Relaxed surfaces of Rh3Tl2S2 (R-3m)

Miller indices refer to the conventional cell with roughly a = 5.7 Å, c = 14.1 Å. A slab's termination, or an adsorbate's site, needn't be the most stable one. Unless it was free, the lattice is the bulk crystal's, which may come from another functional.

A (0001) slab (6 Rh, 4 S and 4 Tl atoms), relaxed in RPBE with the first 8 atoms held:
14
Lattice="5.7984 0 0 -2.8992 5.0215 0 0 0 23.2476" pbc="T T F"
Tl 0 0 5.83
S 0 3.348 6.728
Rh 0 1.685 8.395
Rh -1.44 4.179 8.395
Rh 1.44 4.179 8.395
Tl 2.899 1.674 8.514
S 0 0 9.967
Tl 0 3.348 10.781
S 2.899 1.674 11.572
Rh -1.424 2.525 13.137
Rh 1.424 2.525 13.137
Rh 0 4.992 13.137
Tl 0 0 13.175
S 0 3.348 14.753

A (0001) slab with S added as an adsorbate (6 Rh, 5 S and 4 Tl atoms), relaxed in RPBE with the first 8 atoms held:
15
Lattice="5.7984 0 0 -2.8992 5.0215 0 0 0 23.2476" pbc="T T F"
Tl 0 0 5.83
S 0 3.348 6.728
Rh 0 1.685 8.395
Rh -1.44 4.179 8.395
Rh 1.44 4.179 8.395
Tl 2.899 1.674 8.514
S 0 0 9.967
Tl 0 3.348 10.781
S 2.913 1.666 11.587
Tl -2.882 5.011 12.914
Rh -1.431 2.505 13.328
Rh 1.458 2.506 13.328
Rh 0.014 5.008 13.328
S 2.913 1.666 14.858
S 0.014 3.339 14.899
